Relaxed surfaces of Ta3SiN4 (Pm-3m)

Miller indices refer to the conventional cell with roughly a = 4.4 Å. A slab's termination, or an adsorbate's site, needn't be the most stable one. Unless it was free, the lattice is the bulk crystal's, which may come from another functional.

A (211) slab (24 N, 6 Si and 18 Ta atoms), relaxed in r2SCAN with the first 20 atoms held:
48
Lattice="6.2104 0 0 0 7.6062 0 0 0 25.6567" pbc="T T F"
Ta 1.553 2.535 11.036
Ta 4.658 2.535 11.036
N 1.553 6.338 11.036
N 4.658 6.338 11.036
N 0 1.268 11.932
N 3.105 1.268 11.932
Si 0 5.071 11.932
Ta 3.105 5.071 11.932
Ta 1.553 0 12.828
Ta 4.658 0 12.828
N 1.553 3.803 12.828
N 4.658 3.803 12.828
Ta 0 2.535 13.725
Si 3.105 2.535 13.725
N 0 6.338 13.725
N 3.105 6.338 13.725
N 1.553 1.268 14.621
N 4.658 1.268 14.621
Ta 1.553 5.071 14.621
Ta 4.658 5.071 14.621
Si 0.105 2.196 7.548
N 1.472 3.314 7.835
Ta 1.315 7.456 7.831
N 6.112 6.164 8.334
Ta 3.42 2.555 8.553
N 2.983 6.295 8.629
Ta 1.483 4.827 9.045
Ta 4.722 4.995 9.214
N 1.945 1.036 9.498
N 4.462 0.993 9.507
Si 3.205 7.468 9.9
Ta 0.047 0.115 10.045
N 3.06 3.829 10.21
N 0.024 4.031 10.488
N 3.129 3.575 15.169
N 6.165 3.777 15.446
Ta 3.152 7.491 15.611
Si 0.099 0.138 15.757
N 1.357 6.613 16.15
N 5.05 6.57 16.159
Ta 1.617 2.611 16.443
Ta 4.588 2.779 16.611
N 6.088 1.311 17.028
Ta 0.314 5.051 17.104
N 3.007 1.442 17.323
Ta 4.42 0.15 17.826
N 4.578 4.293 17.822
Si 3.211 5.41 18.109

A (211) slab (24 N, 6 Si and 18 Ta atoms), relaxed in r2SCAN with the first 24 atoms held:
48
Lattice="6.2104 0 0 0 7.6062 0 0 0 26.5531" pbc="T T F"
N 1.553 1.268 11.036
N 4.658 1.268 11.036
Ta 1.553 5.071 11.036
Ta 4.658 5.071 11.036
Ta 0 0 11.932
Si 3.105 0 11.932
N 0 3.803 11.932
N 3.105 3.803 11.932
Ta 1.553 2.535 12.828
Ta 4.658 2.535 12.828
N 1.553 6.338 12.828
N 4.658 6.338 12.828
N 0 1.268 13.725
N 3.105 1.268 13.725
Si 0 5.071 13.725
Ta 3.105 5.071 13.725
Ta 1.553 0 14.621
Ta 4.658 0 14.621
N 1.553 3.803 14.621
N 4.658 3.803 14.621
Ta 0 2.535 15.518
Si 3.105 2.535 15.518
N 0 6.338 15.518
N 3.105 6.338 15.518
N 4.636 6.085 7.639
Si 2.901 5.94 7.861
Ta 6.002 5.035 8.471
Si 0.149 2.491 8.79
N 4.852 3.567 9.327
N 1.423 3.563 9.46
Ta 4.435 7.433 9.51
N 3.026 5.729 9.644
Ta 1.693 7.559 9.585
Ta 3.167 2.624 10.118
N 0.035 6.3 10.082
N 4.472 1.513 16.214
Ta 4.748 5.187 16.493
N 0.907 0.799 16.586
Ta 1.453 5.039 16.568
N 3.125 3.745 16.923
Ta 2.929 0.093 17.169
N 6.113 3.891 17.465
Si 0.014 7.378 17.85
Ta 1.388 2.398 17.871
Ta 4.636 2.43 18.042
N 1.508 6.41 17.997
N 3.024 1.491 18.685
N 6.061 1.289 18.776

A (210) slab (24 N, 6 Si and 18 Ta atoms), relaxed in r2SCAN with the first 16 atoms held:
48
Lattice="4.3914 0 0 0 9.8195 0 0 0 25.7015" pbc="T T F"
N 0 2.946 11.378
Ta 2.196 2.946 11.378
Si 0 7.856 11.378
N 2.196 7.856 11.378
Ta 0 0.982 12.36
N 2.196 0.982 12.36
N 0 5.892 12.36
Ta 2.196 5.892 12.36
Si 0 3.928 13.342
N 2.196 3.928 13.342
N 0 8.838 13.342
Ta 2.196 8.838 13.342
N 0 1.964 14.324
Ta 2.196 1.964 14.324
Ta 0 6.874 14.324
N 2.196 6.874 14.324
Si 0 6.615 6.835
N 2.196 5.883 7.409
N 0 0.922 7.68
Ta 2.196 0.745 7.845
N 2.196 8.625 8.366
N 0 3.807 8.472
Ta 2.196 4.222 8.465
Ta 0 8.736 8.499
Si 0 2.139 8.956
Ta 2.196 6.779 9.265
N 2.196 2.073 9.383
N 0 6.941 9.853
Ta 0 4.871 10.327
Ta 2.196 9.809 10.354
N 2.196 4.877 10.497
N 0 9.454 10.643
N 0 4.735 14.986
Si 0 0.115 15.268
N 2.196 0.072 15.352
Ta 2.196 5.011 15.416
N 0 8.28 15.988
N 2.196 2.937 16.15
Ta 2.196 7.757 16.368
Ta 0 3.044 16.52
N 0 0.904 16.864
Ta 2.196 1.007 17.311
N 2.196 6.056 17.379
Ta 2.196 4.087 17.914
Ta 0 8.865 18.014
N 0 4.504 18.101
N 2.196 8.952 18.212
Si 0 6.219 18.297
